Relaxed crystal structures

Cu3Nb2O8 (P-1), relaxed in r2SCANh:
{"group": "P-1", "cell": {"a": 5.17, "b": 5.459, "c": 6.023, "alpha": 72.97, "beta": 82.73, "gamma": 66.09}, "sites": [["Cu", "1a", 0, 0, 0], ["Cu", "2i", 0.4608, 0.0695, 0.2387], ["Nb", "2i", 0.2205, 0.5418, 0.6538], ["O", "2i", 0.1708, 0.3102, 0.4018], ["O", "2i", 0.2387, 0.2024, 0.8982], ["O", "2i", 0.2652, 0.7441, 0.8323], ["O", "2i", 0.3616, 0.7376, 0.3691]]}

Li5NiNb6O18 (P1), relaxed in r2SCAN:
{"group": "P1", "cell": {"a": 7.545, "b": 8.898, "c": 11.023, "alpha": 105.61, "beta": 95.47, "gamma": 113.3}, "sites": [["Li", "1a", 0, 0, 0], ["Li", "1a", -0.0023, -0.0041, 0.5009], ["Li", "1a", 0.169, 0.3314, 0.3316], ["Li", "1a", 0.3315, 0.6663, 0.6688], ["Li", "1a", 0.3296, 0.6586, 0.1647], ["Li", "1a", 0.4979, -0.0031, 1.0004], ["Li", "1a", 0.5003, 0.0007, 0.5018], ["Li", "1a", 0.6701, 0.3298, 0.8305], ["Li", "1a", 0.8316, 0.6627, 0.1664], ["Li", "1a", 0.8333, 0.6648, 0.6657], ["Ni", "1a", 0.1525, 0.3308, 0.8474], ["Ni", "1a", 0.6521, 0.3295, 0.3466], ["Nb", "1a", 0.1134, 0.6692, 0.883], ["Nb", "1a", 0.1164, 0.663, 0.3862], ["Nb", "1a", 0.2768, 0.9932, 0.2171], ["Nb", "1a", 0.2837, -0.0023, 0.716], ["Nb", "1a", 0.4529, 0.328, 0.0492], ["Nb", "1a", 0.4426, 0.3332, 0.5534], ["Nb", "1a", 0.6157, 0.669, 0.3789], ["Nb", "1a", 0.6155, 0.6682, 0.8848], ["Nb", "1a", 0.7796, 0.9889, 0.7121], ["Nb", "1a", 0.7786, 0.9941, 0.2152], ["Nb", "1a", 0.9443, 0.3293, 0.052], ["Nb", "1a", 0.949, 0.3299, 0.5511], ["O", "1a", 0.0883, 0.0827, 0.2183], ["O", "1a", 0.0934, 0.0909, 0.7214], ["O", "1a", 0.0968, 0.4603, 0.2221], ["O", "1a", 0.0992, 0.4549, 0.7245], ["O", "1a", 0.1291, 0.7828, 0.2413], ["O", "1a", 0.1321, 0.7808, 0.7404], ["O", "1a", 0.1368, 0.5338, 0.4932], ["O", "1a", 0.1366, 0.5359, 0.9903], ["O", "1a", 0.1681, 0.2472, 0.0077], ["O", "1a", 0.1658, 0.2425, 0.5072], ["O", "1a", 0.1799, 0.8804, 0.0156], ["O", "1a", 0.175, 0.8762, 0.5146], ["O", "1a", 0.4189, 0.7484, 0.3864], ["O", "1a", 0.4209, 0.7501, 0.8853], ["O", "1a", 0.426, 0.1254, 0.8918], ["O", "1a", 0.4343, 0.1265, 0.3896], ["O", "1a", 0.4696, 0.4466, 0.408], ["O", "1a", 0.4759, 0.2048, 0.1624], ["O", "1a", 0.4684, 0.2013, 0.6574], ["O", "1a", 0.4592, 0.4512, 0.9063], ["O", "1a", 0.5039, 0.9159, 0.6783], ["O", "1a", 0.5012, 0.9109, 0.1765], ["O", "1a", 0.5087, 0.5409, 0.1843], ["O", "1a", 0.5096, 0.5452, 0.6815], ["O", "1a", 0.7536, 0.4178, 0.0499], ["O", "1a", 0.7553, 0.4171, 0.5522], ["O", "1a", 0.7639, 0.7946, 0.5593], ["O", "1a", 0.7634, 0.7926, 0.0578], ["O", "1a", 0.7962, 0.1164, 0.074], ["O", "1a", 0.7984, 0.117, 0.5737], ["O", "1a", 0.8018, 0.8673, 0.3268], ["O", "1a", 0.8028, 0.8687, 0.8269], ["O", "1a", 0.8339, 0.5712, 0.3431], ["O", "1a", 0.8354, 0.5791, 0.8421], ["O", "1a", 0.8516, 0.2139, 0.847], ["O", "1a", 0.8411, 0.2119, 0.3465]]}

Li5NiNb6O18 (P3), relaxed in r2SCAN:
{"group": "P3", "cell": {"a": 5.139, "c": 13.949}, "sites": [["Ni", "1a", 0, 0, 0.2949], ["Li", "1a", 0, 0, 0.7822], ["Li", "1b", "1/3", "2/3", 0.9464], ["Li", "1b", "1/3", "2/3", 0.4478], ["Li", "1c", "2/3", "1/3", 0.6159], ["Li", "1c", "2/3", "1/3", 0.1128], ["Nb", "1a", 0, 0, -0.0019], ["Nb", "1a", 0, 0, 0.5023], ["Nb", "1b", "1/3", "2/3", 0.6672], ["Nb", "1b", "1/3", "2/3", 0.1606], ["Nb", "1c", "2/3", "1/3", 0.3281], ["Nb", "1c", "2/3", "1/3", 0.8328], ["O", "3d", 0.0441, 0.3424, 0.0638], ["O", "3d", 0.7122, 0.6807, 0.3963], ["O", "3d", 0.3775, 0.0097, 0.7302], ["O", "3d", 0.6563, 0.9565, 0.5641], ["O", "3d", 0.324, 0.2892, 0.8967], ["O", "3d", 0.9914, 0.6316, 0.2317]]}

Sr2IrNbO6 (P21/c), no spin, relaxed in r2SCAN:
{"group": "P2_1/n", "cell": {"a": 5.652, "b": 5.61, "c": 7.953, "beta": 90.01}, "sites": [["Ir", "2a", 0, 0, 0], ["Nb", "2d", 0, 0, 0.5], ["Sr", "4e", 0.9977, 0.5152, 0.2491], ["O", "4e", 0.0501, 0.9958, 0.2538], ["O", "4e", 0.7237, 0.7692, 0.026], ["O", "4e", 0.7674, 0.275, 0.0258]]}
